Relaxed structures from a DFT study of one Nb atom on free-standing graphene with a six-atom hole (one ring) whose 6 rim atoms are replaced by N

They can include metastable forms and reference structures, such as a clean host or a free molecule. Learned potentials proposed many of the starting structures, and made any amorphous part.

A slab (C60N6Nb, net moment 3 μB), relaxed in r2SCAN+rVV10:
67
Lattice="14.7285 0 0 -7.3642 12.7552 0 0 0 14" pbc="T T F"
Nb 14.364 0.478 0.021
C 3.589 0.713 0.026
C 6.118 0.697 0.032
C 8.615 0.702 0.033
C 11.126 0.717 0.028
N 2.397 1.382 0.024
C 4.865 1.393 0.03
C 7.364 1.405 0.032
C 9.865 1.403 0.028
N 12.352 1.399 0.022
N -0.034 2.744 0.016
C 2.421 2.751 0.022
C 4.886 2.813 0.027
C 7.36 2.823 0.026
C 9.832 2.823 0.02
C 12.294 2.791 0.015
C -1.202 3.497 0.011
C 1.172 3.462 0.018
C 3.65 3.508 0.024
C 6.125 3.527 0.024
C 8.599 3.53 0.019
C 11.069 3.52 0.012
C -1.22 4.925 0.007
C 1.215 4.902 0.016
C 3.671 4.936 0.021
C 11.056 4.946 0.006
C 6.131 4.952 0.019
C 8.592 4.956 0.011
C 0.004 5.645 0.01
C 2.448 5.641 0.019
C -2.448 5.651 0.005
C 4.906 5.661 0.02
C 7.363 5.666 0.013
C 9.822 5.666 0.006
C -2.452 7.08 0.005
C 0.01 7.068 0.012
C 2.466 7.078 0.021
C 4.92 7.092 0.02
C 7.366 7.096 0.011
C 9.816 7.092 0.005
C -3.683 7.799 0.005
C -1.221 7.787 0.01
C 1.241 7.789 0.02
C 3.703 7.808 0.023
C 6.147 7.819 0.016
C 8.589 7.816 0.007
C -3.694 9.223 0.009
C -1.221 9.208 0.016
C 1.25 9.213 0.025
C 3.73 9.245 0.027
C 6.203 9.261 0.018
C 8.538 9.257 0.01
C -2.46 9.921 0.016
C 0.013 9.919 0.025
C 2.486 9.931 0.03
N 7.378 9.937 0.015
C -4.914 9.988 0.011
C 4.958 10.012 0.025
N -4.92 11.331 0.017
C -2.475 11.338 0.024
C 0.01 11.336 0.031
C 2.5 11.35 0.033
N 4.975 11.391 0.027
C -3.751 12.009 0.023
C -1.234 12.039 0.031
C 1.253 12.045 0.034
C 3.764 12.041 0.031

A slab (C60N6Nb, net moment 3 μB), relaxed in r2SCAN+rVV10:
67
Lattice="14.7285 0 0 -7.3642 12.7552 0 0 0 14" pbc="T T F"
Nb 14.131 0.132 6.997
C 3.602 0.729 7.001
C 6.116 0.706 7.004
C 8.595 0.706 7.001
C 11.081 0.714 6.996
N 2.431 1.392 7
C 4.875 1.406 7.003
C 7.354 1.414 7.004
C 9.837 1.409 6.999
N 12.314 1.365 6.996
N -0.031 2.744 6.998
C 2.43 2.749 7.001
C 4.887 2.825 7.004
C 7.354 2.834 7.004
C 9.821 2.829 7
C 12.29 2.766 6.997
C -1.198 3.475 6.998
C 1.158 3.451 7
C 3.651 3.518 7.003
C 6.124 3.543 7.005
C 8.592 3.542 7.003
C 11.066 3.512 6.999
C -1.228 4.914 7.001
C 1.209 4.898 7.002
C 3.669 4.945 7.003
C 11.049 4.944 7.001
C 6.127 4.967 7.004
C 8.586 4.968 7.003
C -2.454 5.646 7.002
C -0.006 5.635 7.002
C 2.441 5.642 7.003
C 4.901 5.674 7.003
C 7.358 5.685 7.003
C 9.816 5.674 7.002
C -2.46 7.077 7.003
C 0 7.063 7.004
C 2.456 7.079 7.002
C 4.912 7.106 7.001
C 7.358 7.115 7.001
C 9.807 7.105 7.002
C -3.69 7.803 7.002
C -1.23 7.783 7.004
C 1.229 7.784 7.003
C 3.692 7.814 7
C 6.138 7.838 6.999
C 8.579 7.841 7
C -3.703 9.227 7.002
C -1.231 9.206 7.005
C 1.237 9.211 7.003
C 3.716 9.253 6.998
C 6.183 9.282 6.997
C 8.529 9.286 6.998
C -2.468 9.922 7.003
C -0.001 9.917 7.004
C 2.467 9.929 7
C -4.921 9.996 6.999
C 4.943 10.013 6.996
N 7.358 9.981 6.996
N -4.919 11.345 6.999
C -2.481 11.34 7.003
C -0.004 11.337 7.003
C 2.478 11.349 6.998
N 4.961 11.416 6.995
C -3.754 12.013 7.001
C -1.243 12.043 7.004
C 1.235 12.048 7.001
C 3.725 12.048 6.996
